Relaxed structures: P6/mmm CoSn(0001) on P63/mmc Mg(0001)

1 cell of CoSn(0001) on 3 of Mg(0001), with [2-1-10] along [1-100]; the film is strained by +4.0% and +4.0% in the plane and −2.1% along its normal. The learned potential PET-MAD placed the film on the substrate, for up to three pairs of terminations. DFT then relaxed up to 6 Å on each side of the interface, with the rest of the substrate held and the rest of the film rigid, and the same atoms of each slab alone.

The interface (9 Co, 15 Mg and 9 Sn atoms), relaxed in r2SCAN+rVV10:
33
Lattice="0 5.4417 0 -4.7126 -2.7208 0 0 0 35.84" pbc="T T F"
Mg -3.142 -1.814 6.602
Mg -1.571 0.907 6.602
Mg 0 3.628 6.602
Mg -4.711 -0.908 9.218
Mg -3.14 1.813 9.218
Mg -1.57 4.534 9.218
Mg -3.142 -1.814 11.815
Mg -1.571 0.907 11.815
Mg 0 3.628 11.815
Mg -1.568 -0.884 14.365
Mg -3.146 1.846 14.413
Mg -0.006 1.838 14.372
Mg -3.12 -1.63 16.987
Mg -4.692 0.892 17.002
Mg -1.568 0.885 16.993
Co -3.142 0.377 19.058
Co -0.598 1.838 19.077
Co -1.028 4.535 19.072
Sn -3.173 3.017 19.634
Sn -1.572 0.528 21.099
Sn -0.018 3.248 21.096
Sn -3.155 3.21 22.931
Co -3.155 0.501 23.129
Co -0.781 1.862 23.133
Co -0.814 4.581 23.13
Sn -1.584 0.507 25.155
Sn -0.015 3.229 25.157
Co -3.156 0.512 27.192
Co -0.8 1.866 27.193
Sn -3.159 3.226 27.212
Co -0.807 4.585 27.194
Sn -1.585 0.506 29.276
Sn -0.015 3.228 29.273

The strained slab of P6/mmm CoSn(0001) alone (9 Co and 9 Sn atoms), relaxed in r2SCAN+rVV10:
18
Lattice="0 5.4417 0 -4.7126 -2.7208 0 0 0 24" pbc="T T F"
Sn -3.155 3.258 6.769
Co -3.147 0.537 7.037
Co -0.797 1.897 7.03
Co -0.794 4.613 7.037
Sn -1.577 0.535 8.996
Sn -0.007 3.254 8.995
Sn -3.149 3.256 11.026
Co -3.149 0.535 11.052
Co -0.791 1.895 11.051
Co -0.792 4.615 11.051
Sn -1.576 0.535 13.095
Sn -0.007 3.257 13.097
Co -3.149 0.54 15.132
Co -0.793 1.894 15.133
Co -0.8 4.614 15.134
Sn -3.152 3.254 15.152
Sn -1.578 0.534 17.216
Sn -0.008 3.256 17.213

The interface (9 Co, 15 Mg and 9 Sn atoms), relaxed in r2SCAN+rVV10:
33
Lattice="0 5.4417 0 -4.7126 -2.7208 0 0 0 38.4" pbc="T T F"
Mg -3.142 -1.814 6.853
Mg -1.571 0.907 6.853
Mg 0 3.628 6.853
Mg -4.711 -0.908 9.469
Mg -3.14 1.813 9.469
Mg -1.57 4.534 9.469
Mg -3.142 -1.814 12.066
Mg -1.571 0.907 12.066
Mg 0 3.628 12.066
Mg -3.155 1.792 14.619
Mg -1.539 -0.888 14.654
Mg -0.047 1.861 14.661
Mg -3.173 -1.818 17.017
Mg -1.59 0.882 17.281
Mg -4.225 -0.207 19.413
Sn -2.633 2.473 19.548
Sn -1.09 -0.213 21.43
Co -3.448 -1.57 21.54
Co -3.469 1.124 21.532
Co -1.051 2.513 21.536
Sn -2.649 2.49 23.546
Sn -4.217 -0.229 23.563
Co -3.433 -1.591 25.605
Sn -1.077 -0.23 25.604
Co -3.432 1.131 25.605
Co -1.074 2.491 25.605
Sn -2.646 2.493 27.598
Sn -4.215 -0.229 27.698
Co -3.385 -1.673 29.657
Co -3.387 1.21 29.657
Co -1.168 2.491 29.657
Sn -1.077 -0.23 29.82
Sn -4.215 -0.231 31.579

The strained slab of P6/mmm CoSn(0001) alone (9 Co and 9 Sn atoms), relaxed in r2SCAN+rVV10:
18
Lattice="0 5.4417 0 -4.7126 -2.7208 0 0 0 25.6" pbc="T T F"
Sn -2.659 2.515 6.841
Sn -1.089 -0.207 8.559
Co -3.5 -1.471 8.745
Co -3.502 1.056 8.739
Co -0.978 2.514 8.745
Sn -2.66 2.513 10.698
Sn -4.229 -0.206 10.81
Co -3.446 -1.568 12.801
Sn -1.091 -0.207 12.8
Co -3.446 1.153 12.801
Co -1.087 2.513 12.801
Sn -2.66 2.515 14.794
Sn -4.229 -0.207 14.894
Co -3.399 -1.651 16.854
Co -3.401 1.232 16.853
Co -1.181 2.513 16.854
Sn -1.09 -0.208 17.017
Sn -4.229 -0.208 18.775

The interface (9 Co, 15 Mg and 9 Sn atoms), relaxed in r2SCAN+rVV10:
33
Lattice="0 5.4417 0 -4.7126 -2.7208 0 0 0 38.4" pbc="T T F"
Mg -3.142 -1.814 7.618
Mg -1.571 0.907 7.618
Mg 0 3.628 7.618
Mg -4.711 -0.908 10.235
Mg -3.14 1.813 10.235
Mg -1.57 4.534 10.235
Mg -3.142 -1.814 12.832
Mg -1.571 0.907 12.832
Mg 0 3.628 12.832
Mg -3.154 1.817 15.406
Mg -0.013 1.815 15.406
Mg -1.564 4.525 15.39
Mg -4.694 0.886 17.962
Mg -1.566 0.888 17.962
Mg -3.132 3.62 17.965
Sn -1.568 2.708 20.412
Sn -0.002 5.421 20.412
Sn -3.141 -0.018 22.423
Co -0.813 1.325 22.447
Co -3.14 2.736 22.447
Co -0.756 4.048 22.449
Sn -4.711 2.704 24.486
Sn -1.571 2.703 24.485
Sn -3.143 -0.018 26.533
Co -0.785 1.342 26.534
Co -3.139 2.703 26.534
Co -0.785 4.064 26.534
Sn -1.569 2.703 28.585
Sn 0 5.425 28.586
Co -0.78 1.343 30.56
Co -3.138 2.701 30.559
Co -0.79 4.064 30.559
Sn -3.148 -0.019 30.814

The strained slab of P6/mmm CoSn(0001) alone (9 Co and 9 Sn atoms), relaxed in r2SCAN+rVV10:
18
Lattice="0 5.4417 0 -4.7126 -2.7208 0 0 0 24" pbc="T T F"
Sn -1.571 2.703 6.765
Sn 0 5.424 6.765
Sn -3.142 -0.019 8.802
Co -0.785 1.343 8.854
Co -3.142 2.702 8.854
Co -0.786 4.064 8.854
Sn -1.571 2.703 10.889
Sn 0 5.423 10.889
Sn -3.144 -0.018 12.934
Co -0.787 1.341 12.935
Co -3.14 2.702 12.935
Co -0.787 4.063 12.934
Sn -1.57 2.702 14.986
Sn -0.001 5.424 14.987
Co -0.781 1.342 16.96
Co -3.14 2.7 16.96
Co -0.791 4.063 16.96
Sn -3.15 -0.02 17.215
